Relaxed structures from a DFT study of CH2C(CH)C(CH2)CH2 adsorbed on Ru/Si-terminated CsCl-type RuSi(110)

They can include metastable forms and reference structures, such as a clean host or a free molecule. Learned potentials proposed many of the starting structures, and made any amorphous part.

A slab (C6H7Ru32Si32), relaxed in rev-vdW-DF2 with the first 32 atoms held:
77
Lattice="10.1525 0 0 -3.3842 9.5719 0 0 0 22.5" pbc="T T F"
Ru 0.846 1.196 6
Si 3.384 1.196 6
Ru 5.922 1.196 6
Si 8.46 1.196 6
Si 0 3.59 6
Ru 2.538 3.59 6
Si 5.076 3.59 6
Ru 7.614 3.59 6
Ru -0.846 5.982 6
Si 1.692 5.982 6
Ru 4.23 5.982 6
Si 6.768 5.982 6
Si -1.692 8.375 6
Ru 0.846 8.375 6
Si 3.384 8.375 6
Ru 5.922 8.375 6
Si 0 0 8.072
Ru 2.538 0 8.072
Si 5.076 0 8.072
Ru 7.614 0 8.072
Ru -0.846 2.393 8.072
Si 1.692 2.393 8.072
Ru 4.23 2.393 8.072
Si 6.768 2.393 8.072
Si -1.692 4.786 8.072
Ru 0.846 4.786 8.072
Si 3.384 4.786 8.072
Ru 5.922 4.786 8.072
Ru -2.538 7.179 8.072
Si 0 7.179 8.072
Ru 2.538 7.179 8.072
Si 5.076 7.179 8.072
Ru 0.876 1.185 10.088
Ru 5.931 1.184 10.099
Si 0.017 3.591 10.146
Ru 2.552 3.592 10.071
Ru 7.621 3.591 10.055
Ru -0.884 6.015 10.138
Si 1.703 5.965 10.145
Ru 4.253 5.997 10.127
Ru 0.801 8.417 10.105
Si 3.389 1.21 10.186
Si 8.451 1.204 10.157
Si 5.079 3.58 10.161
Si 6.763 5.955 10.197
Si -1.683 8.38 10.217
Si 3.346 8.391 10.184
Ru 6.001 8.323 10.258
Ru -0.84 2.434 12.059
Ru 4.222 2.408 12.111
Ru 5.985 4.69 12.115
Ru 0.869 4.762 12.095
Ru 2.457 7.158 12.096
Si -0.005 0.125 12.184
Ru 7.574 0.073 12.153
Si -1.664 4.717 12.234
Si 0.059 7.152 12.168
Si 4.811 7.19 12.219
Ru -0.914 9.549 12.249
Si 5.061 0 12.272
Si 1.702 2.4 12.262
Si 6.77 2.407 12.291
Si 3.361 4.769 12.31
Ru -2.377 7.073 12.434
C 5.941 6.876 13.661
C 5.966 9.373 14.006
C 6.622 8.061 14.144
H 4.857 9.309 14.176
H 5.895 5.97 14.289
C -2.109 7.981 14.446
C -1.246 9.177 14.435
C -1.589 6.646 14.499
H 9.744 0.601 14.642
H -0.518 6.527 14.686
H 1.676 0.497 14.873
H 7.952 5.846 14.923
H -0.271 8.993 14.898

A slab (C6H7Ru32Si32), relaxed in rev-vdW-DF2 with the first 32 atoms held:
77
Lattice="10.1525 0 0 -3.3842 9.5719 0 0 0 22.5" pbc="T T F"
Ru 0.846 1.196 6
Si 3.384 1.196 6
Ru 5.922 1.196 6
Si 8.46 1.196 6
Si 0 3.59 6
Ru 2.538 3.59 6
Si 5.076 3.59 6
Ru 7.614 3.59 6
Ru -0.846 5.982 6
Si 1.692 5.982 6
Ru 4.23 5.982 6
Si 6.768 5.982 6
Si -1.692 8.375 6
Ru 0.846 8.375 6
Si 3.384 8.375 6
Ru 5.922 8.375 6
Si 0 0 8.072
Ru 2.538 0 8.072
Si 5.076 0 8.072
Ru 7.614 0 8.072
Ru -0.846 2.393 8.072
Si 1.692 2.393 8.072
Ru 4.23 2.393 8.072
Si 6.768 2.393 8.072
Si -1.692 4.786 8.072
Ru 0.846 4.786 8.072
Si 3.384 4.786 8.072
Ru 5.922 4.786 8.072
Ru -2.538 7.179 8.072
Si 0 7.179 8.072
Ru 2.538 7.179 8.072
Si 5.076 7.179 8.072
Ru 0.796 1.218 10.116
Ru 5.927 1.205 10.069
Ru 2.542 3.58 10.085
Ru 4.25 5.954 10.106
Si -1.691 8.396 10.146
Ru 0.844 8.37 10.07
Ru 5.894 8.381 10.076
Si 3.398 1.194 10.162
Si 8.455 1.184 10.199
Si 0.009 3.592 10.2
Si 5.067 3.588 10.193
Ru 7.663 3.588 10.178
Ru -0.83 5.961 10.171
Si 1.703 5.966 10.185
Si 6.738 6.02 10.188
Si 3.375 8.366 10.16
Ru 2.542 0.011 12.098
Si 6.753 2.338 12.147
Ru 4.256 2.355 12.118
Ru 2.514 7.181 12.105
Ru -2.558 7.312 12.103
Ru 4.182 9.547 12.118
Si 1.773 2.337 12.223
Ru 0.984 4.662 12.177
Ru 5.913 4.782 12.215
Si 8.281 5.051 12.225
Si 0.019 7.239 12.241
Si 0.014 0.038 12.294
Ru -0.798 2.326 12.327
Si 3.413 4.795 12.297
Si 5.06 7.165 12.263
Si 1.67 9.542 12.314
C -0.862 4.209 13.506
H 0.109 4.628 13.96
C 8.699 3.136 14.287
C 6.486 4.423 14.367
C -0.549 2.062 14.547
C 7.267 3.197 14.7
H 7.008 5.337 14.685
H 0.493 2.305 14.773
H 5.503 4.383 14.85
H 9.244 1.149 15.023
C 6.694 2.153 15.348
H 7.229 1.23 15.57
H 5.647 2.198 15.65

A slab (C6H7Ru32Si32), relaxed in rev-vdW-DF2 with the first 32 atoms held:
77
Lattice="10.1525 0 0 -3.3842 9.5719 0 0 0 22.5" pbc="T T F"
Ru 0.846 1.196 6
Si 3.384 1.196 6
Ru 5.922 1.196 6
Si 8.46 1.196 6
Si 0 3.59 6
Ru 2.538 3.59 6
Si 5.076 3.59 6
Ru 7.614 3.59 6
Ru -0.846 5.982 6
Si 1.692 5.982 6
Ru 4.23 5.982 6
Si 6.768 5.982 6
Si -1.692 8.375 6
Ru 0.846 8.375 6
Si 3.384 8.375 6
Ru 5.922 8.375 6
Si 0 0 8.072
Ru 2.538 0 8.072
Si 5.076 0 8.072
Ru 7.614 0 8.072
Ru -0.846 2.393 8.072
Si 1.692 2.393 8.072
Ru 4.23 2.393 8.072
Si 6.768 2.393 8.072
Si -1.692 4.786 8.072
Ru 0.846 4.786 8.072
Si 3.384 4.786 8.072
Ru 5.922 4.786 8.072
Ru -2.538 7.179 8.072
Si 0 7.179 8.072
Ru 2.538 7.179 8.072
Si 5.076 7.179 8.072
Ru 0.84 1.19 10.068
Ru 5.956 1.187 10.106
Ru 2.543 3.595 10.07
Ru 7.625 3.59 10.085
Ru -0.882 6.023 10.116
Si 1.674 5.975 10.146
Ru 0.831 8.401 10.076
Si 3.391 1.209 10.159
Si 8.459 1.206 10.193
Si 0.008 3.578 10.162
Si 5.096 3.585 10.185
Ru 4.256 5.975 10.171
Si 6.769 5.974 10.2
Ru 5.941 8.331 10.178
Si -1.682 8.385 10.199
Si 3.339 8.392 10.188
Si 0.047 0.034 12.146
Ru 2.546 0.054 12.117
Ru -0.801 2.381 12.117
Ru 4.22 2.416 12.106
Ru 0.837 4.779 12.099
Ru 2.406 7.154 12.103
Ru 7.616 0.011 12.215
Si -1.612 4.728 12.223
Si 3.335 4.749 12.241
Ru 6.086 4.698 12.177
Si 4.767 7.261 12.225
Si 5.084 0.021 12.263
Si 1.713 2.425 12.314
Si 6.771 2.364 12.296
Ru -2.458 7.157 12.327
Si -0.03 7.155 12.294
C 5.898 6.59 13.507
H 5.826 5.536 13.962
C 6.713 7.506 14.287
C 4.76 9.161 14.366
C -2.127 7.012 14.549
H 4.074 8.363 14.683
C 6.177 8.837 14.696
H 7.853 0.529 14.849
H -2.008 5.947 14.77
H -1.386 7.655 15.026
C 0.203 0.159 15.335
H -0.189 1.133 15.632
H -2.131 9.537 15.553

A slab (C6H7Ru32Si32), relaxed in rev-vdW-DF2 with the first 32 atoms held:
77
Lattice="10.1525 0 0 -3.3842 9.5719 0 0 0 22.5" pbc="T T F"
Ru 0.846 1.196 6
Si 3.384 1.196 6
Ru 5.922 1.196 6
Si 8.46 1.196 6
Si 0 3.59 6
Ru 2.538 3.59 6
Si 5.076 3.59 6
Ru 7.614 3.59 6
Ru -0.846 5.982 6
Si 1.692 5.982 6
Ru 4.23 5.982 6
Si 6.768 5.982 6
Si -1.692 8.375 6
Ru 0.846 8.375 6
Si 3.384 8.375 6
Ru 5.922 8.375 6
Si 0 0 8.072
Ru 2.538 0 8.072
Si 5.076 0 8.072
Ru 7.614 0 8.072
Ru -0.846 2.393 8.072
Si 1.692 2.393 8.072
Ru 4.23 2.393 8.072
Si 6.768 2.393 8.072
Si -1.692 4.786 8.072
Ru 0.846 4.786 8.072
Si 3.384 4.786 8.072
Ru 5.922 4.786 8.072
Ru -2.538 7.179 8.072
Si 0 7.179 8.072
Ru 2.538 7.179 8.072
Si 5.076 7.179 8.072
Ru 0.849 1.202 10.084
Ru 5.976 1.173 10.1
Ru 2.543 3.597 10.076
Ru 7.61 3.599 10.099
Ru -0.877 6.022 10.128
Ru 4.199 6.007 10.087
Ru 0.877 8.352 10.122
Ru 5.935 8.395 10.098
Si 3.375 1.179 10.154
Si 8.474 1.222 10.191
Si 0.005 3.592 10.168
Si 5.065 3.576 10.196
Si 1.694 5.971 10.24
Si 6.779 5.95 10.212
Si -1.695 8.371 10.209
Si 3.376 8.391 10.198
Si 5.08 7.126 12.017
Ru 4.216 2.301 12.091
Ru -0.833 2.419 12.127
Ru 0.821 4.749 12.132
Ru -0.861 9.566 12.126
Si 0.041 0.062 12.173
Ru 5.846 4.733 12.157
Ru 7.525 7.172 12.235
Ru 4.284 9.562 12.193
Si 1.697 2.383 12.343
Si 6.762 2.366 12.256
Si 8.392 4.774 12.268
Si -0.034 7.176 12.27
Ru 2.51 7.212 12.253
Si 1.693 9.54 12.254
Si 3.231 4.499 12.563
C 4.397 5.258 13.81
C 3.985 6.689 14.078
C 5.033 7.762 14.302
C 2.628 6.951 14.448
C 6.427 7.378 14.357
C 4.631 9.137 14.407
H 6.609 6.334 14.628
H 4.715 4.688 14.696
H 2.026 6.082 14.725
H 8.764 0.24 14.829
H 3.624 9.346 14.774
H 7.076 8.097 14.863
H 2.377 7.865 14.987

A slab (C6H7Ru32Si32), relaxed in rev-vdW-DF2 with the first 32 atoms held:
77
Lattice="10.1525 0 0 -3.3842 9.5719 0 0 0 22.5" pbc="T T F"
Ru 0.846 1.196 6
Si 3.384 1.196 6
Ru 5.922 1.196 6
Si 8.46 1.196 6
Si 0 3.59 6
Ru 2.538 3.59 6
Si 5.076 3.59 6
Ru 7.614 3.59 6
Ru -0.846 5.982 6
Si 1.692 5.982 6
Ru 4.23 5.982 6
Si 6.768 5.982 6
Si -1.692 8.375 6
Ru 0.846 8.375 6
Si 3.384 8.375 6
Ru 5.922 8.375 6
Si 0 0 8.072
Ru 2.538 0 8.072
Si 5.076 0 8.072
Ru 7.614 0 8.072
Ru -0.846 2.393 8.072
Si 1.692 2.393 8.072
Ru 4.23 2.393 8.072
Si 6.768 2.393 8.072
Si -1.692 4.786 8.072
Ru 0.846 4.786 8.072
Si 3.384 4.786 8.072
Ru 5.922 4.786 8.072
Ru -2.538 7.179 8.072
Si 0 7.179 8.072
Ru 2.538 7.179 8.072
Si 5.076 7.179 8.072
Ru 0.796 1.217 10.116
Ru 5.926 1.204 10.068
Ru 2.541 3.58 10.085
Ru 4.25 5.954 10.106
Si -1.691 8.395 10.146
Ru 0.843 8.369 10.07
Ru 5.894 8.381 10.076
Si 3.398 1.193 10.162
Si 8.455 1.184 10.199
Si 0.009 3.592 10.2
Si 5.067 3.588 10.193
Ru 7.663 3.587 10.179
Ru -0.83 5.96 10.171
Si 1.703 5.965 10.185
Si 6.738 6.019 10.188
Si 3.375 8.364 10.159
Ru 2.542 0.01 12.099
Si 6.751 2.337 12.146
Ru 4.256 2.354 12.117
Ru 2.513 7.181 12.106
Ru -2.558 7.311 12.103
Ru 4.182 9.547 12.117
Si 1.773 2.337 12.223
Ru 0.984 4.662 12.177
Ru 5.912 4.781 12.215
Si 8.28 5.05 12.226
Si 0.019 7.237 12.241
Si 0.013 0.036 12.294
Ru -0.797 2.324 12.326
Si 3.412 4.794 12.296
Si 5.06 7.164 12.263
Si 1.669 9.541 12.313
C -0.864 4.207 13.508
H 0.105 4.625 13.964
C 8.696 3.131 14.285
C 6.484 4.417 14.366
C -0.551 2.059 14.548
C 7.261 3.188 14.69
H 7.009 5.329 14.685
H 0.49 2.304 14.773
H 5.5 4.378 14.849
H 9.242 1.145 15.025
C 6.681 2.135 15.316
H 7.213 1.206 15.526
H 5.632 2.176 15.611
